Relaxed structures: Sr2CdTeO6

One point defect at a time was put into Sr2CdTeO6: O vacancy (3-fold site); O vacancy (4-fold site); Li interstitial. The perfect cell has 30 atoms. Its lattice was held, and the atoms relaxed.

Sr2CdTeO6 (C2/m), relaxed in r2SCAN:
{"group": "C2/m", "cell": {"a": 9.961, "b": 5.755, "c": 5.857, "beta": 124.88}, "sites": [["Cd", "2a", 0, 0, 0], ["O", "4i", 0.227, 0.5, 0.8125], ["O", "8j", 0.0487, 0.2651, 0.3227], ["Sr", "4i", 0.2476, 0, 0.7379], ["Te", "2d", 0, 0.5, 0.5]]}

Sr2CdTeO6 (C2/m), relaxed in r2SCAN+rVV10:
{"group": "C2/m", "cell": {"a": 9.923, "b": 5.73, "c": 5.844, "beta": 124.94}, "sites": [["Cd", "2a", 0, 0, 0], ["O", "4i", 0.2276, 0.5, 0.813], ["O", "8j", 0.0485, 0.2645, 0.3222], ["Sr", "4i", 0.2478, 0, 0.7388], ["Te", "2d", 0, 0.5, 0.5]]}

A neutral O vacancy (3-fold site) in Sr2CdTeO6 (C2/m), 30-atom cell, relaxed in r2SCAN:
29
Lattice="-3.3382 0 4.8126 6.6224 0 4.79 -4.9803 8.6321 0.0113" pbc="T T T"
Sr -3.317 5.561 1.348
O -0.493 1.573 1.467
O -0.615 4.283 1.743
Te -1.651 2.82 2.45
O -2.715 1.378 3.142
O 2.237 1.43 3.264
O -2.744 7.202 3.275
O -2.791 4.056 3.418
Sr 0.059 0 3.52
Sr -0.017 5.953 3.538
O 4.483 0 3.757
O -0.49 2.645 3.969
O -5.47 5.988 3.98
Cd 1.618 2.931 4.809
Cd -3.363 5.701 4.821
O 3.782 2.944 5.723
O -1.198 5.688 5.734
Sr 3.179 0 5.907
Sr -1.675 3.071 6.149
O 1.096 1.378 6.261
O 1.149 7.06 6.269
O -3.884 7.254 6.273
O 1.027 4.349 6.544
Te -0.122 0 7.045
Te -0.009 5.812 7.251
O -1.073 7.254 7.943
O -1.149 4.576 8.22
Sr 1.625 2.679 8.339
Cd 3.224 0 9.539

A neutral O vacancy (3-fold site) in Sr2CdTeO6 (C2/m), 30-atom cell, relaxed in PBEsol:
29
Lattice="-3.3219 0 4.8085 6.6069 0 4.7977 -4.9644 8.6033 0.0054" pbc="T T T"
Sr -3.308 5.528 1.357
O -0.455 1.561 1.469
O -0.587 4.283 1.774
Te -1.643 2.805 2.452
O -2.737 1.355 3.108
O 2.215 1.44 3.251
O -2.749 7.164 3.257
O -2.806 4.038 3.42
Sr 0.074 0 3.501
Sr -0.008 5.954 3.532
O 4.468 0 3.777
O -0.504 2.588 4
O -5.468 6.015 4.005
Cd 1.611 2.927 4.809
Cd -3.353 5.676 4.815
O 3.794 2.952 5.704
O -1.17 5.651 5.709
Sr 3.167 0 5.902
Sr -1.666 3.075 6.16
O 1.126 1.381 6.26
O 1.187 7.042 6.273
O -3.839 7.223 6.265
O 1.055 4.321 6.577
Te -0.108 0 7.042
Te 0 5.798 7.255
O -1.094 7.248 7.911
O -1.164 4.566 8.224
Sr 1.635 2.649 8.335
Cd 3.231 0 9.54

A neutral O vacancy (3-fold site) in Sr2CdTeO6 (C2/m), 30-atom cell, relaxed in r2SCAN+rVV10:
29
Lattice="-3.3308 0 4.8015 6.5924 0 4.7683 -4.9616 8.5948 0.0166" pbc="T T T"
Sr -3.301 5.541 1.347
O -0.488 1.566 1.462
O -0.615 4.271 1.738
Te -1.647 2.808 2.443
O -2.707 1.366 3.133
O 2.228 1.424 3.262
O -2.734 7.171 3.279
O -2.787 4.038 3.411
Sr 0.05 0 3.526
Sr -0.022 5.935 3.531
O 4.472 0 3.736
O -0.488 2.635 3.961
O -5.45 5.96 3.977
Cd 1.607 2.928 4.795
Cd -3.355 5.667 4.811
O 3.757 2.929 5.696
O -1.205 5.666 5.713
Sr 3.158 0 5.873
Sr -1.67 3.054 6.132
O 1.071 1.373 6.232
O 1.143 7.028 6.246
O -3.89 7.222 6.248
O 1.015 4.324 6.523
Te -0.14 0 7.021
Te -0.016 5.787 7.228
O -1.076 7.229 7.917
O -1.156 4.557 8.196
Sr 1.609 2.66 8.316
Cd 3.218 0 9.514

A neutral O vacancy (4-fold site) in Sr2CdTeO6 (C2/m), 30-atom cell, relaxed in r2SCAN:
29
Lattice="-3.3382 0 4.8126 6.6224 0 4.79 -4.9803 8.6321 0.0113" pbc="T T T"
O -0.451 1.898 1.307
Sr -3.4 5.733 1.344
O -0.87 4.639 1.78
Te -1.662 2.955 2.369
O -2.492 1.362 3.041
O 2.409 1.372 3.045
O -2.881 4.009 3.444
Sr -0.004 0.128 3.508
O -2.861 7.374 3.609
O -0.386 2.921 3.834
Sr 0.085 5.665 3.805
O 4.652 0.169 3.946
O -5.486 5.763 3.953
Cd -3.277 0.064 4.801
Cd 1.718 2.788 4.766
Cd -3.419 5.672 4.828
O 3.742 3.059 5.679
O -6.278 8.394 5.686
O -1.355 5.733 5.789
Sr -1.588 2.966 6.015
Sr -1.635 8.502 5.972
O 1.147 1.158 6.091
O 0.96 4.423 6.305
O 0.915 7.149 6.381
Te -4.94 8.479 7.193
Te -0.079 5.754 7.273
O -1.113 4.354 8.097
O -1.231 7.038 8.106
Sr 1.592 2.688 8.282

A neutral O vacancy (4-fold site) in Sr2CdTeO6 (C2/m), 30-atom cell, relaxed in PBEsol:
29
Lattice="-3.3219 0 4.8085 6.6069 0 4.7977 -4.9644 8.6033 0.0054" pbc="T T T"
O -0.414 1.911 1.294
Sr -3.388 5.708 1.359
O -0.874 4.674 1.804
Te -1.653 2.951 2.359
Te -1.599 8.45 2.385
O -2.483 1.337 3.008
O 2.391 1.388 3.024
O -2.903 3.991 3.432
Sr 0 0.135 3.51
O -2.871 7.353 3.624
O -0.385 2.914 3.849
Sr 0.101 5.628 3.819
O 4.644 0.183 3.972
O -5.482 5.744 3.979
Cd -3.252 0.067 4.798
Cd 1.73 2.769 4.773
Cd -3.408 5.643 4.824
O 3.754 3.08 5.651
O -6.241 8.329 5.657
O -1.338 5.711 5.77
Sr -1.567 2.981 6.014
Sr -1.619 8.445 5.967
O 1.183 1.134 6.08
O 0.979 4.393 6.316
O 0.94 7.137 6.398
Te -0.071 5.735 7.282
O -1.13 4.327 8.091
O -1.256 7.023 8.089
Sr 1.6 2.662 8.275

A neutral O vacancy (4-fold site) in Sr2CdTeO6 (C2/m), 30-atom cell, relaxed in r2SCAN+rVV10:
29
Lattice="-3.3308 0 4.8015 6.5924 0 4.7683 -4.9616 8.5948 0.0166" pbc="T T T"
O -0.456 1.882 1.304
Sr -3.391 5.708 1.346
O -0.865 4.62 1.782
Te -1.661 2.943 2.368
O -2.495 1.355 3.038
O 2.402 1.364 3.031
O -2.874 3.996 3.446
Sr -0.005 0.13 3.494
O -2.851 7.336 3.587
O -0.386 2.899 3.828
Sr 0.077 5.659 3.796
O 4.633 0.156 3.927
O -5.465 5.735 3.951
Cd 1.704 2.775 4.746
Cd -3.267 0.068 4.793
Cd -3.415 5.657 4.828
O 3.717 3.05 5.657
O -6.255 8.355 5.668
O -1.361 5.713 5.772
Sr -1.592 2.957 5.996
Sr -1.635 8.468 5.953
O 1.139 1.15 6.068
O 0.945 4.395 6.286
O 0.911 7.118 6.354
Te -4.921 8.431 7.168
Te -0.086 5.73 7.252
O -1.124 4.338 8.077
O -1.229 7.018 8.083
Sr 1.573 2.678 8.255

A neutral Li interstitial in Sr2CdTeO6 (C2/m), 30-atom cell, relaxed in r2SCAN:
31
Lattice="-3.3382 0 4.8126 6.6224 0 4.79 -4.9803 8.6321 0.0113" pbc="T T T"
Sr -3.285 5.64 1.26
O -0.598 1.604 1.531
O -0.658 4.353 1.703
Te 3.269 0.013 2.444
Te -1.701 2.91 2.478
O -2.802 1.517 3.198
O -2.779 7.191 3.185
Sr -5.047 8.358 3.228
O 2.082 1.299 3.415
O -2.83 4.191 3.375
Sr -0.005 5.954 3.594
O -5.444 5.89 3.877
O -0.5 2.862 4.012
O -0.446 8.62 3.954
Cd -3.297 0.028 4.754
Cd 1.715 3.037 4.836
Cd -3.375 5.788 4.843
Li -0.133 1.446 5.019
O -1.229 0.146 5.615
O 3.747 2.998 5.714
O -1.285 5.624 5.691
Sr 3.157 0.151 5.982
O 1.13 6.914 6.078
Sr -1.84 3.09 6.25
O -3.913 7.361 6.327
O 0.976 1.487 6.42
O 0.951 4.268 6.51
Te -0.045 5.763 7.159
O -0.973 7.309 7.834
O -1.212 4.61 8.196
Sr 1.679 2.841 8.421

A neutral Li interstitial in Sr2CdTeO6 (C2/m), 30-atom cell, relaxed in PBEsol:
31
Lattice="-3.3219 0 4.8085 6.6069 0 4.7977 -4.9644 8.6033 0.0054" pbc="T T T"
Sr -3.269 5.6 1.268
O -0.588 1.574 1.521
O -0.629 4.343 1.678
Te 3.23 0.026 2.477
Te -1.676 2.899 2.485
O -2.812 7.145 3.14
O -2.808 1.511 3.218
Sr -5.077 8.31 3.19
O -2.806 4.203 3.379
O 1.997 1.241 3.508
Sr 0.001 5.944 3.559
O -5.448 5.884 3.889
O -0.467 2.837 4.03
O -0.478 8.555 3.989
Cd -3.282 0.012 4.741
Cd 1.718 3.07 4.833
Cd -3.35 5.801 4.844
Li 0.014 1.39 4.987
O -1.218 0.205 5.626
O -1.248 5.545 5.636
O 3.731 2.972 5.714
Sr 3.122 0.224 5.998
O 1.165 6.883 6.051
Sr -1.81 3.031 6.218
O -3.887 7.374 6.324
O 0.943 1.536 6.515
O 1.029 4.255 6.536
Te -0.038 5.735 7.133
O -0.986 7.3 7.779
O -1.23 4.575 8.145
Sr 1.716 2.869 8.458

A neutral Li interstitial in Sr2CdTeO6 (C2/m), 30-atom cell, relaxed in r2SCAN+rVV10:
31
Lattice="-3.3308 0 4.8015 6.5924 0 4.7683 -4.9616 8.5948 0.0166" pbc="T T T"
Sr -3.274 5.616 1.255
O -0.598 1.589 1.524
O -0.654 4.333 1.684
Te 3.25 0.017 2.437
Te -1.692 2.897 2.472
O -2.789 1.509 3.202
O -2.776 7.155 3.175
Sr -5.041 8.32 3.224
O 2.053 1.287 3.419
O -2.816 4.183 3.365
Sr -0.016 5.923 3.58
O -5.427 5.861 3.874
O -0.449 8.582 3.949
O -0.491 2.86 4.002
Cd -3.292 0.023 4.744
Cd 1.703 3.03 4.821
Cd -3.367 5.767 4.832
Li -0.112 1.432 4.99
O -1.233 0.156 5.596
O 3.721 2.977 5.693
O -1.289 5.594 5.668
Sr 3.135 0.161 5.959
O 1.119 6.881 6.052
Sr -1.83 3.062 6.226
O -3.908 7.335 6.308
O 0.961 1.494 6.413
O 0.942 4.244 6.493
Te -0.056 5.736 7.135
O -0.98 7.282 7.808
O -1.221 4.589 8.171
Sr 1.671 2.836 8.408
